Relaxed structures: F-43m CuI(111)A on Immm CsO(010)

4 cells of CuI(111)A on 2 of CsO(010), with [1-10] along [100]; the film is strained by +2.1% and +1.1% in the plane and −1.0% along its normal. The learned potential PET-MAD placed the film on the substrate, for up to three pairs of terminations. DFT then relaxed up to 6 Å on each side of the interface, with the rest of the substrate held and the rest of the film rigid, and the same atoms of each slab alone.

The interface (24 Cs, 28 Cu, 28 I and 24 O atoms), relaxed in r2SCAN+rVV10:
104
Lattice="-8.5614 0 0 -4.2807 -7.4847 0 0 0 53.76" pbc="T T F"
O -8.564 -7.478 6.687
O -4.283 -7.478 6.687
Cs -10.707 -5.69 7.232
Cs -6.426 -5.69 7.232
Cs -6.421 -1.786 7.224
Cs -2.14 -1.786 7.224
O -8.562 -0.004 8.19
O -4.281 -0.004 8.19
O -6.422 -3.743 9.72
O -2.142 -3.743 9.72
Cs -8.56 -5.585 10.5
Cs -4.279 -5.585 10.5
Cs -8.566 -1.895 10.499
Cs -4.285 -1.895 10.499
O -6.421 -3.742 11.23
O -2.14 -3.742 11.23
O -4.281 0 12.916
O 0 0 12.916
Cs -10.702 -5.622 13.669
Cs -6.421 -5.622 13.669
Cs -6.421 -1.863 13.669
Cs -2.14 -1.863 13.669
O -4.281 0 14.422
O 0 0 14.422
O -6.421 -3.742 16.108
O -2.14 -3.742 16.108
Cs -8.561 -5.605 16.861
Cs -4.281 -5.605 16.861
Cs -8.561 -1.88 16.861
Cs -4.281 -1.88 16.861
O -6.421 -3.742 17.614
O -2.14 -3.742 17.614
O -8.563 -7.476 19.314
O -4.282 -7.481 19.307
Cs -10.711 -5.631 20.063
Cs -6.426 -5.632 20.058
Cs -6.408 -1.851 20.054
Cs -2.137 -1.85 20.057
O -8.56 -0.017 20.801
O -4.279 -0.006 20.808
O -10.743 -3.881 22.436
O -6.475 -3.883 22.423
Cs -8.607 -5.561 23.278
Cs -4.334 -5.562 23.286
Cs -8.46 -1.789 23.286
Cs -4.181 -1.801 23.325
O -6.335 -3.517 23.869
O -2.011 -3.516 23.878
Cu -10.88 -4.374 25.624
Cu -6.51 -4.382 25.633
I -10.759 -6.912 26.304
I -6.573 -6.922 26.304
I -8.683 -3.185 26.71
I -4.406 -3.244 26.681
Cu -8.659 -0.563 27.132
Cu -10.947 -7.264 28.89
Cu -6.367 -7.273 28.887
Cu -4.375 -3.434 29.226
Cu -8.652 -3.573 29.284
I -8.664 -6.071 29.883
I -4.384 -5.933 29.926
I -6.543 -2.175 29.96
I -2.218 -2.179 29.96
Cu -8.66 -5.919 32.531
Cu -4.38 -5.919 32.531
Cu -6.52 -2.177 32.531
Cu -2.239 -2.177 32.531
I -10.802 -4.663 33.351
I -6.521 -4.663 33.351
I -8.661 -0.921 33.351
I -4.381 -0.921 33.351
Cu -10.801 -4.672 35.953
Cu -6.52 -4.672 35.953
Cu -8.66 -0.929 35.953
Cu -4.38 -0.929 35.953
I -10.802 -7.158 36.774
I -6.521 -7.158 36.774
I -8.661 -3.416 36.774
I -4.381 -3.416 36.774
Cu -10.801 -7.167 39.376
Cu -6.52 -7.167 39.376
Cu -8.66 -3.424 39.376
Cu -4.38 -3.424 39.376
I -8.661 -5.911 40.196
I -4.381 -5.911 40.196
I -6.521 -2.168 40.196
I -2.24 -2.168 40.196
Cu -8.66 -5.919 42.798
Cu -4.38 -5.919 42.798
Cu -6.52 -2.177 42.798
Cu -2.239 -2.177 42.798
I -6.528 -4.664 43.535
I -8.671 -0.911 43.545
I -10.795 -4.653 43.559
I -4.381 -0.915 43.589
Cu -6.039 -1.855 45.52
Cu -6.444 -4.45 46.149
Cu -10.63 -4.577 46.159
Cu -8.463 -0.847 46.179
Cu -4.244 -5.764 46.721
I -6.435 -7.051 46.923
I -10.575 -7.098 47.045
I -8.58 -3.301 47.067
I -4.242 -3.233 47.065

The strained slab of F-43m CuI(111)A alone (28 Cu and 28 I atoms), relaxed in r2SCAN+rVV10:
56
Lattice="-8.5614 0 0 -4.2807 -7.4847 0 0 0 34.56" pbc="T T F"
I -4.398 -2.826 6.945
I -10.746 -6.629 7.057
I -6.599 -6.636 7.059
I -8.676 -2.823 7.051
Cu -10.873 -4.141 7.625
Cu -6.48 -4.146 7.633
Cu -8.667 -0.255 7.755
Cu -4.37 -3.534 9.4
Cu -10.924 -7.308 9.524
Cu -6.389 -7.313 9.523
Cu -8.644 -3.656 9.496
I -8.661 -6.038 10.489
I -4.381 -5.903 10.507
I -6.53 -2.239 10.477
I -2.226 -2.243 10.477
Cu -8.658 -5.929 13.081
Cu -4.377 -5.929 13.081
Cu -6.518 -2.186 13.081
Cu -2.237 -2.186 13.081
I -10.799 -4.673 13.901
I -6.519 -4.673 13.901
I -8.659 -0.931 13.901
I -4.378 -0.931 13.901
Cu -10.799 -4.681 16.503
Cu -6.518 -4.681 16.503
Cu -8.658 -0.939 16.503
Cu -4.377 -0.939 16.503
I -10.799 -7.168 17.324
I -6.519 -7.168 17.324
I -8.659 -3.426 17.324
I -4.378 -3.426 17.324
Cu -10.799 -7.176 19.925
Cu -6.518 -7.176 19.925
Cu -8.658 -3.434 19.925
Cu -4.377 -3.434 19.925
I -8.659 -5.92 20.746
I -4.378 -5.92 20.746
I -6.519 -2.178 20.746
I -2.238 -2.178 20.746
Cu -8.658 -5.929 23.348
Cu -4.377 -5.929 23.348
Cu -6.518 -2.186 23.348
Cu -2.237 -2.186 23.348
I -10.792 -4.663 24.109
I -6.526 -4.674 24.084
I -8.668 -0.921 24.095
I -4.379 -0.925 24.139
Cu -6.037 -1.864 26.07
Cu -10.628 -4.587 26.709
Cu -6.441 -4.46 26.699
Cu -8.46 -0.857 26.729
Cu -4.242 -5.774 27.27
I -6.433 -7.061 27.473
I -10.573 -7.107 27.595
I -8.578 -3.311 27.617
I -4.24 -3.242 27.615

The interface (24 Cs, 28 Cu, 28 I and 24 O atoms), relaxed in r2SCAN+rVV10:
104
Lattice="-8.5614 0 0 -4.2807 -7.4847 0 0 0 57.6" pbc="T T F"
O -8.564 -7.478 7.201
O -4.283 -7.478 7.201
Cs -10.707 -5.69 7.747
Cs -6.426 -5.69 7.747
Cs -6.421 -1.786 7.739
Cs -2.14 -1.786 7.739
O -8.562 -0.004 8.705
O -4.281 -0.004 8.705
O -6.422 -3.743 10.234
O -2.142 -3.743 10.234
Cs -8.56 -5.585 11.015
Cs -4.279 -5.585 11.015
Cs -8.566 -1.895 11.014
Cs -4.285 -1.895 11.014
O -6.421 -3.742 11.745
O -2.14 -3.742 11.745
O -4.281 0 13.43
O 0 0 13.43
Cs -10.702 -5.622 14.184
Cs -6.421 -5.622 14.184
Cs -6.421 -1.863 14.184
Cs -2.14 -1.863 14.184
O -4.281 0 14.937
O 0 0 14.937
O -6.421 -3.742 16.622
O -2.14 -3.742 16.622
Cs -8.561 -5.605 17.375
Cs -4.281 -5.605 17.375
Cs -8.561 -1.88 17.375
Cs -4.281 -1.88 17.375
O -6.421 -3.742 18.129
O -2.14 -3.742 18.129
O -8.542 -0.01 19.828
O -4.268 -0.015 19.827
Cs -10.682 -5.637 20.561
Cs -6.405 -5.641 20.563
Cs -6.409 -1.864 20.571
Cs -2.123 -1.86 20.573
O -8.54 -0.002 21.313
O -4.268 -0.008 21.312
O -10.67 -3.755 22.834
O -6.39 -3.776 22.841
Cs -8.557 -5.577 23.833
Cs -4.223 -5.578 23.834
Cs -8.503 -1.968 23.847
Cs -4.275 -1.969 23.84
O -6.389 -3.809 24.308
O -10.67 -3.735 24.301
I -6.37 -0.029 26.438
Cu -10.672 -7.473 28.947
I -4.308 -6.184 29.574
I -2.032 -2.519 29.647
I -8.5 -6.249 29.774
I -6.356 -2.491 29.767
Cu -8.495 -3.754 30.586
Cu -4.183 -3.74 30.607
Cu -2.053 -0.044 30.608
Cu -4.956 -5.797 32.07
Cu -2.849 -2.051 32.109
Cu -9.207 -5.756 32.219
Cu -7.12 -2.113 32.212
I -7.044 -4.583 33.16
I -2.763 -4.583 33.16
I -4.903 -0.84 33.16
I -0.623 -0.84 33.16
Cu -7.043 -4.591 35.762
Cu -2.762 -4.591 35.762
Cu -4.902 -0.849 35.762
Cu -0.622 -0.849 35.762
I -11.324 -7.078 36.583
I -7.044 -7.078 36.583
I -9.184 -3.335 36.583
I -4.903 -3.335 36.583
Cu -11.323 -7.086 39.185
Cu -7.043 -7.086 39.185
Cu -9.183 -3.343 39.185
Cu -4.902 -3.343 39.185
I -9.184 -5.83 40.005
I -4.903 -5.83 40.005
I -7.044 -2.088 40.005
I -2.763 -2.088 40.005
Cu -9.183 -5.838 42.607
Cu -4.902 -5.838 42.607
Cu -7.043 -2.096 42.607
Cu -2.762 -2.096 42.607
I -7.044 -4.583 43.428
I -2.763 -4.583 43.428
I -4.903 -0.84 43.428
I -0.623 -0.84 43.428
Cu -7.038 -4.624 46.011
Cu -4.842 -0.795 46.009
Cu -0.667 -0.794 46.01
I -11.319 -7.138 46.832
I -9.103 -3.262 46.837
I -4.976 -3.266 46.829
I -7.039 -7.049 46.858
Cu -2.757 -4.565 46.967
Cu -11.313 -6.048 49.172
Cu -10.036 -3.801 49.184
Cu -4.048 -3.811 49.174
Cu -7.031 -7.048 49.442
I -9.107 -5.825 50.426
I -4.96 -5.836 50.427
I -2.769 -1.976 50.411

The strained slab of F-43m CuI(111)A alone (28 Cu and 28 I atoms), relaxed in r2SCAN+rVV10:
56
Lattice="-8.5614 0 0 -4.2807 -7.4847 0 0 0 38.4" pbc="T T F"
I -7.374 -0.065 7.162
Cu -12.013 -7.46 9.557
I -9.8 -6.177 10.418
I -5.539 -6.222 10.548
I -3.46 -2.477 10.484
I -7.73 -2.451 10.573
Cu -7.709 -7.461 11.283
Cu -9.863 -3.731 11.32
Cu -5.59 -3.725 11.32
Cu -9.118 -5.786 12.86
Cu -2.69 -2.024 12.916
Cu -4.898 -5.725 12.988
Cu -6.963 -2.106 12.996
I -7.065 -4.571 13.97
I -2.784 -4.571 13.97
I -4.925 -0.828 13.97
I -0.644 -0.828 13.97
Cu -7.064 -4.579 16.572
Cu -2.783 -4.579 16.572
Cu -4.924 -0.837 16.572
Cu -0.643 -0.837 16.572
I -11.346 -7.066 17.393
I -7.065 -7.066 17.393
I -9.205 -3.323 17.393
I -4.925 -3.323 17.393
Cu -11.345 -7.074 19.995
Cu -7.064 -7.074 19.995
Cu -9.204 -3.332 19.995
Cu -4.924 -3.332 19.995
I -9.205 -5.818 20.815
I -4.925 -5.818 20.815
I -7.065 -2.076 20.815
I -2.784 -2.076 20.815
Cu -9.204 -5.826 23.417
Cu -4.924 -5.826 23.417
Cu -7.064 -2.084 23.417
Cu -2.783 -2.084 23.417
I -7.065 -4.571 24.238
I -2.784 -4.571 24.238
I -4.925 -0.828 24.238
I -0.644 -0.828 24.238
Cu -7.059 -4.612 26.821
Cu -4.864 -0.783 26.819
Cu -0.688 -0.782 26.82
I -11.34 -7.126 27.642
I -9.124 -3.25 27.646
I -4.997 -3.254 27.639
I -7.061 -7.037 27.668
Cu -2.778 -4.553 27.777
Cu -11.334 -6.036 29.981
Cu -10.057 -3.79 29.994
Cu -4.07 -3.799 29.984
Cu -7.052 -7.036 30.252
I -9.129 -5.813 31.236
I -4.982 -5.825 31.237
I -2.791 -1.964 31.221
